Relaxed structures: Cmcm SrSn(010) on Cmcm NiB(010)

3 cells of SrSn(010) on 8 of NiB(010), with [101] along [10-2]; the film is strained by +4.9% and −4.1% in the plane and +0.3% along its normal. The learned potential PET-MAD placed the film on the substrate, for up to three pairs of terminations. DFT then relaxed up to 6 Å on each side of the interface, with the rest of the substrate held and the rest of the film rigid, and the same atoms of each slab alone.

The interface (48 B, 48 Ni, 12 Sn and 12 Sr atoms), relaxed in r2SCAN+rVV10:
120
Lattice="2.9079 5.918 0 -8.7238 5.918 0 0 0 34.56" pbc="T T F"
Ni 0.002 0.741 6.979
Ni -2.906 3.7 6.979
Ni 0.002 3.7 6.979
Ni -5.814 6.659 6.979
Ni -2.906 6.659 6.979
Ni 0.002 6.659 6.979
Ni -5.814 9.618 6.979
Ni -2.906 9.618 6.979
B -1.454 2.22 7.39
B -7.269 5.179 7.39
B -4.362 5.179 7.39
B -1.454 5.179 7.39
B 1.454 5.179 7.39
B -7.269 8.138 7.39
B -4.362 8.138 7.39
B -1.454 8.138 7.39
B -4.361 3.7 8.418
B -1.453 3.7 8.418
B 1.455 3.7 8.418
B -7.269 6.659 8.418
B -4.361 6.659 8.418
B -1.453 6.659 8.418
B 1.455 6.659 8.418
B -4.361 9.618 8.418
Ni -2.91 2.22 9.027
Ni -0.002 2.22 9.027
Ni -5.817 5.179 9.027
Ni -2.91 5.179 9.027
Ni -0.002 5.179 9.027
Ni -5.817 8.138 9.027
Ni -2.91 8.138 9.027
Ni -5.817 11.097 9.027
Ni -4.364 3.699 10.514
Ni -1.456 3.699 10.514
Ni 1.452 3.699 10.514
Ni -7.272 6.658 10.514
Ni -4.364 6.658 10.514
Ni -1.456 6.658 10.514
Ni 1.452 6.658 10.514
Ni -4.364 9.617 10.514
B -2.908 2.219 11.076
B 0 2.219 11.076
B -5.816 5.178 11.076
B -2.908 5.178 11.076
B 0 5.178 11.076
B -5.816 8.137 11.076
B -2.908 8.137 11.076
B -5.816 11.096 11.076
B 0.006 0.74 12.081
B -2.907 3.698 12.08
B 0 3.699 12.08
B -5.816 6.657 12.085
B -2.915 6.657 12.081
B -0.001 6.658 12.076
B -5.822 9.617 12.076
B -2.904 9.615 12.077
Ni -1.441 2.22 12.66
Ni -7.263 5.175 12.658
Ni -4.361 5.18 12.662
Ni -1.463 5.176 12.659
Ni 1.458 5.181 12.651
Ni -7.269 8.133 12.663
Ni -4.37 8.138 12.658
Ni -1.456 8.133 12.651
Ni -2.903 3.721 14.141
Ni 0.002 3.678 14.143
Ni 0 6.655 14.099
Ni -5.839 9.623 14.128
Ni -2.886 9.602 14.127
Ni 0.026 0.749 14.156
Ni -2.929 6.644 14.157
Ni -5.815 6.656 14.156
B -7.239 5.2 14.73
B 1.47 5.177 14.723
B -4.395 8.107 14.738
B -1.471 8.133 14.719
B -1.371 2.224 14.772
B -4.342 5.176 14.801
B -1.521 5.171 14.775
B -7.281 8.133 14.8
B 1.484 6.643 15.75
B -4.367 9.614 15.652
B -4.306 3.673 15.77
B -1.445 3.695 15.791
B 1.402 3.717 15.772
B -7.198 6.65 15.815
B -4.421 6.653 15.812
B -1.483 6.672 15.756
Ni -2.882 2.176 16.075
Ni -0.015 5.226 16.094
Ni -5.817 5.029 16.233
Ni -2.949 8.134 16.209
Ni -5.774 11.094 16.203
Ni -5.819 8.278 16.252
Ni 0.035 2.138 16.381
Ni -2.922 5.229 16.385
Sn -4.312 9.559 18.379
Sr -3.835 2.639 18.631
Sr 1 4.543 18.631
Sr -5.727 6.592 18.642
Sn -0.467 1.597 19.158
Sn -2.361 5.591 19.183
Sn -3.374 7.654 21.016
Sn -5.225 11.38 20.969
Sn -1.397 3.589 21.093
Sr 0.046 6.554 21.723
Sr -4.76 4.629 21.786
Sr -6.75 8.483 21.785
Sr -1.391 3.59 24.463
Sr -8.177 5.563 24.463
Sr -3.33 7.536 24.463
Sn -4.784 4.578 25.185
Sn 0.063 6.551 25.185
Sn -6.723 8.523 25.185
Sn -3.814 2.602 27.158
Sn 1.032 4.575 27.158
Sn -5.753 6.548 27.158
Sr -0.42 1.615 27.66
Sr -2.358 5.56 27.66
Sr -4.297 9.506 27.66

The strained slab of Cmcm SrSn(010) alone (12 Sn and 12 Sr atoms), relaxed in r2SCAN+rVV10:
24
Lattice="2.9079 5.918 0 -8.7238 5.918 0 0 0 22.4" pbc="T T F"
Sr -3.787 2.58 6.641
Sr 1.059 4.553 6.641
Sr -5.726 6.526 6.641
Sn -0.396 1.594 7.163
Sn -2.334 5.54 7.163
Sn -4.273 9.485 7.163
Sn -1.364 3.567 9.113
Sn -8.149 5.54 9.113
Sn -3.303 7.512 9.113
Sr -4.756 4.553 9.843
Sr 0.09 6.525 9.843
Sr -6.695 8.498 9.843
Sr -1.362 3.562 12.546
Sr -8.147 5.535 12.546
Sr -3.301 7.508 12.546
Sn -4.755 4.55 13.268
Sn 0.092 6.523 13.268
Sn -6.693 8.495 13.268
Sn -3.785 2.574 15.241
Sn 1.061 4.547 15.241
Sn -5.724 6.52 15.241
Sr -0.391 1.587 15.742
Sr -2.329 5.532 15.742
Sr -4.268 9.478 15.742
